Relaxed point defects in Zn5Te4Se (P3m1)

Each is one defect in a periodic cell, named by the atoms that it adds and removes. Nearby atoms may have rearranged, and its site needn't be the most stable one. Unless it was free, the lattice is the bulk crystal's, which may come from another functional.

One Zn vacancy (Se14Te56Zn69, net moment 0.6 μB), relaxed in r2SCAN+rVV10:
139
Lattice="-10.5771 -3.664 0 8.4617 -7.328 0 0 0 34.8023" pbc="T T T"
Zn -4.234 -7.326 0.001
Zn 0.004 -7.327 0.001
Zn 4.231 -7.33 -0.001
Zn -6.345 -3.664 -0.001
Zn -2.116 -3.664 -0.001
Zn 2.115 -3.665 -0.002
Zn 0 -0.005 0.001
Te -4.232 -7.328 2.631
Te 0.001 -7.328 2.631
Te 4.231 -7.329 2.629
Te -6.346 -3.664 2.629
Te -2.116 -3.665 2.629
Te 2.115 -3.665 2.628
Te 0 -0.002 2.631
Zn -2.115 -8.55 3.569
Zn 2.116 -8.55 3.571
Zn -8.461 -4.887 3.571
Zn -4.231 -4.885 3.571
Zn 0 -4.885 3.571
Zn 4.23 -4.886 3.571
Zn -2.116 -1.223 3.571
Se 2.115 -8.55 6.02
Se -2.115 -8.55 6.019
Se -8.461 -4.886 6.02
Se -4.231 -4.886 6.02
Se 0 -4.886 6.02
Se 4.231 -4.886 6.02
Se -2.116 -1.222 6.02
Zn -4.231 -7.329 6.728
Zn 0 -7.328 6.728
Zn 4.231 -7.329 6.728
Zn -6.346 -3.665 6.728
Zn -2.115 -3.664 6.728
Zn 2.115 -3.665 6.728
Zn 0 -0.001 6.728
Te -4.231 -7.329 9.368
Te 0 -7.328 9.368
Te 4.231 -7.329 9.368
Te -6.346 -3.665 9.368
Te -2.115 -3.665 9.368
Te 2.115 -3.665 9.367
Te 0 -0.001 9.368
Zn -2.115 -8.55 10.304
Zn 2.116 -8.551 10.305
Zn -8.461 -4.887 10.306
Zn -4.231 -4.886 10.305
Zn 0 -4.886 10.306
Zn 4.23 -4.886 10.306
Zn -2.116 -1.222 10.305
Se -2.115 -8.55 12.753
Se 2.117 -8.551 12.755
Se -8.461 -4.887 12.756
Se -4.23 -4.885 12.755
Se 0 -4.885 12.756
Se 4.23 -4.887 12.756
Se -2.117 -1.223 12.755
Zn -4.232 -7.328 13.459
Zn 0.001 -7.329 13.459
Zn 4.231 -7.329 13.465
Zn -6.346 -3.665 13.465
Zn -2.115 -3.665 13.465
Zn 2.115 -3.665 13.467
Zn 0 -0.002 13.459
Te -4.231 -7.328 16.097
Te 0.001 -7.329 16.097
Te 4.228 -7.329 16.107
Te -6.345 -3.667 16.107
Te -2.114 -3.663 16.107
Te 2.115 -3.665 16.11
Te -0.001 -0.001 16.097
Zn -2.115 -8.55 17.033
Zn 2.112 -8.552 17.042
Zn -8.465 -4.883 17.042
Zn -4.227 -4.889 17.042
Zn -0.001 -4.891 17.042
Zn 4.235 -4.885 17.042
Zn -2.115 -1.218 17.042
Te -2.115 -8.55 19.643
Te 2.105 -8.551 19.669
Te -8.476 -4.879 19.668
Te -4.225 -4.894 19.669
Te 0.001 -4.902 19.668
Te 4.244 -4.877 19.668
Te -2.111 -1.213 19.669
Zn 4.223 -7.326 20.6
Zn -6.345 -3.673 20.6
Zn -2.109 -3.659 20.6
Zn 2.115 -3.665 20.593
Zn -2.12 -10.985 20.668
Zn -4.222 -7.329 20.668
Zn -0.005 -7.336 20.668
Te -2.127 -10.779 23.249
Te -4.04 -7.426 23.248
Te -0.18 -7.446 23.248
Te 4.204 -7.318 23.222
Te -6.343 -3.694 23.222
Te 2.115 -3.665 23.216
Te -2.092 -3.648 23.222
Zn 2.033 -8.53 24.097
Zn -4.208 -4.968 24.097
Zn 0.008 -4.991 24.092
Zn -8.557 -4.841 24.092
Zn 4.317 -4.827 24.092
Zn -2.056 -1.161 24.097
Te -2.115 -8.551 26.549
Te 2.093 -8.543 26.745
Te -8.495 -4.875 26.744
Te -4.226 -4.91 26.745
Te 0.007 -4.921 26.744
Te 4.257 -4.863 26.744
Te -2.098 -1.206 26.745
Zn 4.226 -7.321 27.638
Zn -6.35 -3.673 27.638
Zn -2.106 -3.664 27.638
Zn -2.12 -10.87 27.671
Zn -4.122 -7.386 27.671
Zn -0.104 -7.395 27.671
Zn 2.115 -3.665 27.651
Te -2.116 -10.987 30.311
Te -4.225 -7.332 30.311
Te -0.005 -7.332 30.311
Te 4.228 -7.328 30.289
Te -6.346 -3.667 30.289
Te -2.114 -3.663 30.289
Te 2.115 -3.665 30.297
Zn 2.115 -8.553 31.226
Zn -8.461 -4.884 31.229
Zn -4.229 -4.885 31.226
Zn -0.002 -4.887 31.229
Zn 4.232 -4.887 31.229
Zn -2.117 -1.221 31.226
Zn -2.115 -8.55 31.253
Te 2.116 -8.551 33.864
Te -2.115 -8.55 33.884
Te -8.46 -4.886 33.866
Te -4.231 -4.885 33.864
Te -0.001 -4.885 33.866
Te 4.23 -4.887 33.866
Te -2.117 -1.222 33.864
